Relaxed surfaces of ScHf2VGe4Se12 (C2)

Miller indices refer to the conventional cell with roughly a = 8.0 Å, b = 23.3 Å, c = 6.6 Å, beta = 127.8°. A slab's termination, or an adsorbate's site, needn't be the most stable one. Unless it was free, the lattice is the bulk crystal's, which may come from another functional.

A (110) slab (16 Ge, 8 Hf, 4 Sc, 48 Se and 4 V atoms), relaxed in RPBE with the first 60 atoms held:
80
Lattice="13.0375 0 0 4.3842 13.1327 0 0 0 28.0126" pbc="T T F"
Se 9.812 3.038 6.278
Se 12.004 9.604 6.278
Ge 8.207 4.454 7.33
Ge 10.399 11.02 7.33
Se 13.23 1.795 7.367
Se 15.422 8.361 7.367
Se 3.115 4.354 7.875
Se 5.307 10.92 7.875
Se 3.656 0.495 8.426
Sc 11.223 3.446 8.424
Se 5.848 7.062 8.426
Sc 13.415 10.012 8.424
Ge 14.649 6.283 8.771
Ge 16.842 12.849 8.771
Se 6.648 3.182 9.121
Se 8.84 9.748 9.121
Se 9.495 5.42 9.246
Se 11.687 11.986 9.246
Hf 1.869 2.322 9.36
Hf 4.061 8.888 9.36
Hf 4.725 5.017 9.885
Hf 6.917 11.584 9.885
Se 9.908 1.937 10.117
Se 12.1 8.503 10.117
Se 13.099 4.135 10.261
Se 15.291 10.701 10.261
Ge 5.195 1.212 10.353
Ge 7.387 7.778 10.353
Se 0.808 0.277 10.859
Se 3.001 6.843 10.859
V 8.365 3.802 10.972
V 10.557 10.368 10.972
Se 3.595 2.993 11.344
Se 5.787 9.56 11.344
Se 6.603 5.573 11.803
Se 8.795 12.139 11.803
Ge 11.425 2.78 11.886
Ge 13.617 9.347 11.886
Se 7.359 2.143 12.735
Se 9.551 8.709 12.735
Se 10.004 4.606 12.778
Se 12.196 11.172 12.778
Ge 5.955 3.903 13.818
Ge 8.147 10.47 13.818
Se 10.978 1.016 13.877
Se 13.17 7.583 13.877
Se 13.919 3.644 14.38
Se 16.111 10.21 14.38
Sc 9.078 2.861 14.751
Sc 11.27 9.427 14.751
Se 3.659 6.368 14.902
Se 5.851 12.934 14.902
Ge 12.343 5.42 15.398
Ge 14.535 11.986 15.398
Se 4.455 2.519 15.579
Se 6.648 9.085 15.579
Se 7.33 4.736 15.731
Se 9.522 11.302 15.731
Hf 12.741 1.638 15.844
Hf 14.933 8.204 15.844
Hf 2.575 4.337 16.433
Hf 4.767 10.903 16.433
Se 7.562 1.164 16.475
Se 9.754 7.731 16.475
Se 10.796 3.326 16.848
Se 12.988 9.893 16.848
Ge 2.88 0.335 16.957
Ge 5.072 6.901 16.957
V 6.348 3.156 17.158
V 8.54 9.723 17.158
Se 13.866 6.141 17.37
Se 16.059 12.708 17.37
Se 1.376 2.273 17.855
Se 3.569 8.84 17.855
Ge 9.102 1.935 18.301
Se 4.433 4.693 18.294
Ge 11.294 8.502 18.301
Se 6.625 11.259 18.294
Se 7.408 3.505 19.223
Se 9.6 10.072 19.223

A (110) slab with H added as an adsorbate (16 Ge, 1 H, 8 Hf, 4 Sc, 48 Se and 4 V atoms, net moment 0.6 μB), relaxed in RPBE with the first 60 atoms held:
81
Lattice="13.0375 0 0 4.3842 13.1327 0 0 0 28.0126" pbc="T T F"
Se 7.398 3.507 6.29
Se 9.59 10.073 6.29
Ge 9.097 1.938 7.207
Se 4.419 4.674 7.242
Ge 11.289 8.504 7.207
Se 6.611 11.24 7.242
Se 1.376 2.273 7.669
Se 3.568 8.84 7.669
Se 13.87 6.134 8.151
Se 16.062 12.701 8.151
V 6.345 3.163 8.358
V 8.537 9.729 8.358
Ge 2.876 0.323 8.546
Ge 5.068 6.89 8.546
Se 10.795 3.323 8.664
Se 12.987 9.889 8.664
Se 7.556 1.166 9.032
Se 9.748 7.732 9.032
Hf 2.56 4.333 9.143
Hf 4.752 10.9 9.143
Hf 12.741 1.638 9.668
Hf 14.933 8.204 9.668
Se 7.33 4.736 9.781
Se 9.522 11.302 9.781
Se 4.455 2.519 9.933
Se 6.648 9.085 9.933
Ge 12.343 5.42 10.114
Ge 14.535 11.986 10.114
Se 3.659 6.368 10.611
Se 5.851 12.934 10.611
Sc 9.078 2.861 10.762
Sc 11.27 9.427 10.762
Se 13.919 3.644 11.133
Se 16.111 10.21 11.133
Se 10.978 1.016 11.635
Se 13.17 7.583 11.635
Ge 5.955 3.903 11.695
Ge 8.147 10.47 11.695
Se 10.004 4.606 12.735
Se 12.196 11.172 12.735
Se 7.359 2.143 12.778
Se 9.551 8.709 12.778
Ge 11.425 2.78 13.627
Ge 13.617 9.347 13.627
Se 6.603 5.573 13.71
Se 8.795 12.139 13.71
Se 3.595 2.993 14.169
Se 5.787 9.56 14.169
V 8.365 3.802 14.54
V 10.557 10.368 14.54
Se 0.808 0.277 14.653
Se 3.001 6.843 14.653
Ge 5.195 1.212 15.16
Ge 7.387 7.778 15.16
Se 13.099 4.135 15.252
Se 15.291 10.701 15.252
Se 9.908 1.937 15.396
Se 12.1 8.503 15.396
Hf 4.725 5.017 15.627
Hf 6.917 11.584 15.627
Hf 1.815 2.34 16.21
Se 9.564 5.432 16.165
Hf 4.032 8.893 16.221
Se 11.786 12.011 16.258
Se 6.666 3.216 16.412
Se 8.862 9.818 16.47
Ge 14.626 6.254 16.716
Ge 16.826 12.85 16.73
Sc 13.437 10.002 17.021
Se 3.646 0.501 17.098
Sc 11.218 3.449 17.085
Se 5.83 7.064 17.1
Se 3.097 4.356 17.647
Se 5.293 10.928 17.646
Ge 8.237 4.576 18.116
Ge 10.206 11.334 18.09
Se 13.201 1.795 18.177
Se 15.376 8.394 18.169
Se 9.815 3.175 19.247
Se 11.734 9.439 19.159
H 12.342 10.419 20.095

A (110) slab with H added as an adsorbate (16 Ge, 1 H, 8 Hf, 4 Sc, 48 Se and 4 V atoms, net moment 0.7 μB), relaxed in RPBE with the first 60 atoms held:
81
Lattice="13.0375 0 0 4.3842 13.1327 0 0 0 28.0126" pbc="T T F"
Se 7.398 3.507 6.29
Se 9.59 10.073 6.29
Ge 9.097 1.938 7.207
Se 4.419 4.674 7.242
Ge 11.289 8.504 7.207
Se 6.611 11.24 7.242
Se 1.376 2.273 7.669
Se 3.568 8.84 7.669
Se 13.87 6.134 8.151
Se 16.062 12.701 8.151
V 6.345 3.163 8.358
V 8.537 9.729 8.358
Ge 2.876 0.323 8.546
Ge 5.068 6.89 8.546
Se 10.795 3.323 8.664
Se 12.987 9.889 8.664
Se 7.556 1.166 9.032
Se 9.748 7.732 9.032
Hf 2.56 4.333 9.143
Hf 4.752 10.9 9.143
Hf 12.741 1.638 9.668
Hf 14.933 8.204 9.668
Se 7.33 4.736 9.781
Se 9.522 11.302 9.781
Se 4.455 2.519 9.933
Se 6.648 9.085 9.933
Ge 12.343 5.42 10.114
Ge 14.535 11.986 10.114
Se 3.659 6.368 10.611
Se 5.851 12.934 10.611
Sc 9.078 2.861 10.762
Sc 11.27 9.427 10.762
Se 13.919 3.644 11.133
Se 16.111 10.21 11.133
Se 10.978 1.016 11.635
Se 13.17 7.583 11.635
Ge 5.955 3.903 11.695
Ge 8.147 10.47 11.695
Se 10.004 4.606 12.735
Se 12.196 11.172 12.735
Se 7.359 2.143 12.778
Se 9.551 8.709 12.778
Ge 11.425 2.78 13.627
Ge 13.617 9.347 13.627
Se 6.603 5.573 13.71
Se 8.795 12.139 13.71
Se 3.595 2.993 14.169
Se 5.787 9.56 14.169
V 8.365 3.802 14.54
V 10.557 10.368 14.54
Se 0.808 0.277 14.653
Se 3.001 6.843 14.653
Ge 5.195 1.212 15.16
Ge 7.387 7.778 15.16
Se 13.099 4.135 15.252
Se 15.291 10.701 15.252
Se 9.908 1.937 15.396
Se 12.1 8.503 15.396
Hf 4.725 5.017 15.627
Hf 6.917 11.584 15.627
Hf 1.819 2.33 16.214
Se 9.552 5.43 16.153
Hf 4.026 8.894 16.218
Se 11.747 12.026 16.303
Se 6.664 3.21 16.407
Se 8.873 9.846 16.532
Ge 14.628 6.246 16.715
Ge 16.821 12.841 16.723
Se 3.635 0.512 17.087
Sc 11.219 3.454 17.084
Se 5.829 7.063 17.096
Sc 13.456 9.962 17.091
Se 3.099 4.353 17.646
Se 5.288 10.928 17.641
Ge 8.235 4.57 18.11
Ge 10.483 10.987 18.066
Se 13.189 1.792 18.172
Se 15.396 8.355 18.179
H 9.667 11.984 18.925
Se 9.813 3.18 19.245
Se 11.916 9.558 19.214

A (110) slab with OH added as an adsorbate (16 Ge, 1 H, 8 Hf, 1 O, 4 Sc, 48 Se and 4 V atoms, net moment 0.8 μB), relaxed in RPBE with the first 60 atoms held:
82
Lattice="13.0375 0 0 4.3842 13.1327 0 0 0 28.0126" pbc="T T F"
Se 7.398 3.507 6.29
Se 9.59 10.073 6.29
Ge 9.097 1.938 7.207
Se 4.419 4.674 7.242
Ge 11.289 8.504 7.207
Se 6.611 11.24 7.242
Se 1.376 2.273 7.669
Se 3.568 8.84 7.669
Se 13.87 6.134 8.151
Se 16.062 12.701 8.151
V 6.345 3.163 8.358
V 8.537 9.729 8.358
Ge 2.876 0.323 8.546
Ge 5.068 6.89 8.546
Se 10.795 3.323 8.664
Se 12.987 9.889 8.664
Se 7.556 1.166 9.032
Se 9.748 7.732 9.032
Hf 2.56 4.333 9.143
Hf 4.752 10.9 9.143
Hf 12.741 1.638 9.668
Hf 14.933 8.204 9.668
Se 7.33 4.736 9.781
Se 9.522 11.302 9.781
Se 4.455 2.519 9.933
Se 6.648 9.085 9.933
Ge 12.343 5.42 10.114
Ge 14.535 11.986 10.114
Se 3.659 6.368 10.611
Se 5.851 12.934 10.611
Sc 9.078 2.861 10.762
Sc 11.27 9.427 10.762
Se 13.919 3.644 11.133
Se 16.111 10.21 11.133
Se 10.978 1.016 11.635
Se 13.17 7.583 11.635
Ge 5.955 3.903 11.695
Ge 8.147 10.47 11.695
Se 10.004 4.606 12.735
Se 12.196 11.172 12.735
Se 7.359 2.143 12.778
Se 9.551 8.709 12.778
Ge 11.425 2.78 13.627
Ge 13.617 9.347 13.627
Se 6.603 5.573 13.71
Se 8.795 12.139 13.71
Se 3.595 2.993 14.169
Se 5.787 9.56 14.169
V 8.365 3.802 14.54
V 10.557 10.368 14.54
Se 0.808 0.277 14.653
Se 3.001 6.843 14.653
Ge 5.195 1.212 15.16
Ge 7.387 7.778 15.16
Se 13.099 4.135 15.252
Se 15.291 10.701 15.252
Se 9.908 1.937 15.396
Se 12.1 8.503 15.396
Hf 4.725 5.017 15.627
Hf 6.917 11.584 15.627
Hf 1.84 2.327 16.214
Hf 3.994 8.917 16.214
Se 11.741 11.996 16.154
Se 9.518 5.429 16.372
Se 8.856 9.777 16.408
Se 6.669 3.266 16.515
Ge 14.627 6.272 16.721
Ge 16.824 12.816 16.722
Se 3.637 0.498 17.095
Sc 11.283 3.377 17.09
Se 5.813 7.09 17.079
Sc 13.41 10.021 17.086
Se 3.098 4.363 17.64
Se 5.292 10.92 17.648
Ge 8.311 4.3 18.146
Ge 10.428 11.136 18.115
Se 13.223 1.786 18.185
Se 15.375 8.356 18.172
H 6.97 6.004 18.972
Se 9.751 2.807 19.18
Se 12.006 9.748 19.245
O 7.512 5.307 19.396

A (110) slab (16 Ge, 8 Hf, 4 Sc, 48 Se and 4 V atoms), relaxed in RPBE with the first 60 atoms held:
80
Lattice="13.0375 0 0 4.3842 13.1327 0 0 0 28.0126" pbc="T T F"
Se 7.398 3.507 6.29
Se 9.59 10.073 6.29
Ge 9.097 1.938 7.207
Se 4.419 4.674 7.242
Ge 11.289 8.504 7.207
Se 6.611 11.24 7.242
Se 1.376 2.273 7.669
Se 3.568 8.84 7.669
Se 13.87 6.134 8.151
Se 16.062 12.701 8.151
V 6.345 3.163 8.358
V 8.537 9.729 8.358
Ge 2.876 0.323 8.546
Ge 5.068 6.89 8.546
Se 10.795 3.323 8.664
Se 12.987 9.889 8.664
Se 7.556 1.166 9.032
Se 9.748 7.732 9.032
Hf 2.56 4.333 9.143
Hf 4.752 10.9 9.143
Hf 12.741 1.638 9.668
Hf 14.933 8.204 9.668
Se 7.33 4.736 9.781
Se 9.522 11.302 9.781
Se 4.455 2.519 9.933
Se 6.648 9.085 9.933
Ge 12.343 5.42 10.114
Ge 14.535 11.986 10.114
Se 3.659 6.368 10.611
Se 5.851 12.934 10.611
Sc 9.078 2.861 10.762
Sc 11.27 9.427 10.762
Se 13.919 3.644 11.133
Se 16.111 10.21 11.133
Se 10.978 1.016 11.635
Se 13.17 7.583 11.635
Ge 5.955 3.903 11.695
Ge 8.147 10.47 11.695
Se 10.004 4.606 12.735
Se 12.196 11.172 12.735
Se 7.359 2.143 12.778
Se 9.551 8.709 12.778
Ge 11.425 2.78 13.627
Ge 13.617 9.347 13.627
Se 6.603 5.573 13.71
Se 8.795 12.139 13.71
Se 3.595 2.993 14.169
Se 5.787 9.56 14.169
V 8.365 3.802 14.54
V 10.557 10.368 14.54
Se 0.808 0.277 14.653
Se 3.001 6.843 14.653
Ge 5.195 1.212 15.16
Ge 7.387 7.778 15.16
Se 13.099 4.135 15.252
Se 15.291 10.701 15.252
Se 9.908 1.937 15.396
Se 12.1 8.503 15.396
Hf 4.725 5.017 15.627
Hf 6.917 11.584 15.627
Hf 1.823 2.329 16.219
Se 9.547 5.431 16.16
Hf 4.017 8.895 16.218
Se 11.74 11.998 16.153
Se 6.664 3.203 16.404
Se 8.856 9.769 16.406
Ge 14.632 6.26 16.721
Ge 16.826 12.829 16.722
Se 3.648 0.499 17.092
Sc 11.223 3.453 17.082
Se 5.84 7.065 17.092
Sc 13.416 10.02 17.08
Se 3.105 4.354 17.646
Se 5.297 10.92 17.645
Ge 8.236 4.557 18.114
Ge 10.428 11.129 18.108
Se 13.19 1.784 18.17
Se 15.381 8.352 18.168
Se 9.822 3.182 19.249
Se 12.005 9.74 19.239
